Relaxed structures: Pm-3m ScPd3(100) on R-3m NaLuS2(10-14)

2 cells of ScPd3(100) on 1 of NaLuS2(10-14), with [010] along [1-210]; the film is strained by −0.2% and −2.5% in the plane and +1.7% along its normal. The learned potential PET-MAD placed the film on the substrate, for up to three pairs of terminations. DFT then relaxed up to 6 Å on each side of the interface, with the rest of the substrate held and the rest of the film rigid, and the same atoms of each slab alone.

The interface (7 Lu, 7 Na, 18 Pd, 14 S and 6 Sc atoms), relaxed in r2SCAN+rVV10:
52
Lattice="3.8648 0 0 0 7.9165 0 0 0 43.2" pbc="T T F"
S 1.936 6.633 6.891
Na 0.004 4.527 7.008
S 1.935 2.329 7.119
Lu 0.002 0.44 7.219
S 0.001 0.579 9.788
Lu 1.933 2.466 9.791
Na 1.932 6.378 9.772
S 0.001 4.301 9.888
S 1.932 2.478 12.486
Na 0 0.369 12.575
Lu 0 4.328 12.575
S 1.932 6.177 12.663
Na 1.932 2.256 15.339
S 0 4.365 15.251
Lu 1.932 6.214 15.339
S 0 0.148 15.427
S 1.932 6.252 18.015
Lu 0 0.185 18.104
Na 0 4.143 18.104
S 1.932 2.034 18.192
S 0 0.228 20.77
Lu 1.933 2.08 20.868
Na 1.933 6.012 20.86
S 0 3.9 21.005
Na 0 7.882 23.55
S 1.933 2.084 23.581
Lu 0.001 3.993 23.729
S 1.933 5.827 23.682
Sc 1.934 1.959 26.221
Sc 1.934 5.909 26.245
Pd 0.001 3.922 26.44
Pd 0.001 7.906 26.442
Pd 0.002 1.951 28.304
Pd 1.934 3.932 28.302
Pd 0.002 5.916 28.296
Pd 1.934 7.895 28.309
Sc 1.934 1.95 30.305
Pd 0.002 3.934 30.308
Sc 1.934 5.918 30.303
Pd 0.002 7.892 30.318
Pd 0.001 1.955 32.291
Pd 1.934 3.934 32.291
Pd 0.001 5.913 32.291
Pd 1.934 7.893 32.291
Pd 0.001 3.936 34.281
Pd 0.001 7.895 34.281
Sc 1.934 1.956 34.352
Sc 1.934 5.914 34.352
Pd 0 1.956 36.245
Pd 1.933 3.935 36.249
Pd 0 5.914 36.245
Pd 1.933 7.893 36.249

The slab of R-3m NaLuS2(10-14) alone (7 Lu, 7 Na and 14 S atoms), relaxed in r2SCAN+rVV10:
28
Lattice="3.8648 0 0 0 7.9165 0 0 0 30.24" pbc="T T F"
S 1.936 6.633 6.672
Na 0.004 4.527 6.789
S 1.935 2.329 6.9
Lu 0.002 0.44 7
S 0.001 0.579 9.569
Lu 1.933 2.466 9.573
Na 1.932 6.378 9.553
S 0.001 4.301 9.669
S 1.932 2.478 12.268
Na 0 0.369 12.356
Lu 0 4.328 12.356
S 1.932 6.177 12.444
S 0 4.365 15.032
Na 1.932 2.256 15.12
Lu 1.932 6.214 15.12
S 0 0.148 15.209
S 1.932 6.252 17.797
Lu 0 0.185 17.885
Na 0 4.143 17.885
S 1.932 2.034 17.973
S 0 0.224 20.567
Lu 1.932 2.046 20.664
S 0 3.921 20.673
Na 1.932 6.051 20.687
Lu 3.864 4.056 23.236
S 1.932 2.183 23.342
Na 3.864 7.895 23.465
S 1.932 5.777 23.563

The strained slab of Pm-3m ScPd3(100) alone (18 Pd and 6 Sc atoms), relaxed in r2SCAN+rVV10:
24
Lattice="3.8648 0 0 0 7.9165 0 0 0 23.04" pbc="T T F"
Pd 0.002 3.944 6.558
Pd 0.002 7.902 6.558
Sc 1.935 1.965 6.668
Sc 1.935 5.923 6.668
Pd 0.002 1.965 8.523
Pd 1.935 3.944 8.52
Pd 0.002 5.923 8.523
Pd 1.935 7.902 8.52
Sc 1.935 1.965 10.548
Pd 0.002 3.944 10.543
Sc 1.935 5.923 10.548
Pd 0.002 7.902 10.543
Pd 0.002 1.965 12.528
Pd 1.935 3.944 12.529
Pd 0.002 5.923 12.528
Pd 1.935 7.902 12.529
Pd 0.002 3.946 14.519
Pd 0.002 7.904 14.519
Sc 1.935 1.965 14.589
Sc 1.935 5.924 14.589
Pd 0 1.966 16.483
Pd 1.934 3.944 16.487
Pd 0 5.924 16.483
Pd 1.934 7.903 16.487

The interface (7 Lu, 7 Na, 18 Pd, 14 S and 6 Sc atoms), relaxed in r2SCAN+rVV10:
52
Lattice="3.8648 0 0 0 7.9165 0 0 0 43.2" pbc="T T F"
S 1.936 6.633 7.114
Na 0.004 4.527 7.231
S 1.935 2.329 7.343
Lu 0.002 0.44 7.442
S 0.001 0.579 10.012
Lu 1.933 2.466 10.015
Na 1.932 6.378 9.996
S 0.001 4.301 10.112
S 1.932 2.478 12.71
Na 0 0.369 12.798
Lu 0 4.328 12.798
S 1.932 6.177 12.887
S 0 4.365 15.475
Na 1.932 2.256 15.563
Lu 1.932 6.214 15.563
S 0 0.148 15.651
S 1.932 6.252 18.239
Lu 0 0.185 18.327
Na 0 4.143 18.327
S 1.932 2.034 18.416
S 3.862 0.224 20.987
Lu 1.929 2.08 21.098
Na 1.929 6.016 21.101
S 3.861 3.916 21.195
Na 3.851 0.005 23.712
S 1.925 2.078 23.795
Lu 3.852 3.983 23.877
S 1.925 5.83 24.027
Pd 1.884 0.194 26.111
Pd 3.814 2.15 26.095
Pd 1.885 4.14 26.079
Pd 3.81 6.105 26.075
Sc 1.886 6.109 28.046
Pd 3.819 0.148 28.098
Sc 1.885 2.125 28.062
Pd 3.82 4.11 28.095
Pd 1.886 0.156 30.089
Pd 3.818 2.138 30.09
Pd 1.886 4.117 30.086
Pd 3.818 6.092 30.085
Pd 3.817 0.159 32.081
Sc 1.887 2.135 32.061
Pd 3.817 4.117 32.081
Sc 1.887 6.094 32.061
Pd 1.885 0.156 34.098
Pd 3.818 2.136 34.1
Pd 1.885 4.114 34.098
Pd 3.818 6.095 34.1
Pd 3.813 0.155 36.044
Pd 3.813 4.113 36.044
Sc 1.886 2.137 36.07
Sc 1.886 6.095 36.07

The strained slab of Pm-3m ScPd3(100) alone (18 Pd and 6 Sc atoms), relaxed in r2SCAN+rVV10:
24
Lattice="3.8648 0 0 0 7.9165 0 0 0 23.04" pbc="T T F"
Pd 1.885 0.163 6.531
Pd 3.817 2.142 6.548
Pd 1.885 4.121 6.531
Pd 3.817 6.1 6.548
Pd 3.818 0.163 8.488
Sc 1.885 2.142 8.496
Pd 3.818 4.121 8.488
Sc 1.885 6.1 8.496
Pd 1.885 0.163 10.497
Pd 3.818 2.142 10.501
Pd 1.885 4.121 10.497
Pd 3.818 6.101 10.501
Pd 3.817 0.164 12.499
Sc 1.886 2.141 12.478
Pd 3.817 4.122 12.499
Sc 1.886 6.099 12.478
Pd 1.884 0.161 14.515
Pd 3.818 2.142 14.518
Pd 1.884 4.119 14.515
Pd 3.818 6.1 14.518
Pd 3.813 0.16 16.461
Sc 1.886 2.142 16.487
Pd 3.813 4.119 16.461
Sc 1.886 6.1 16.487
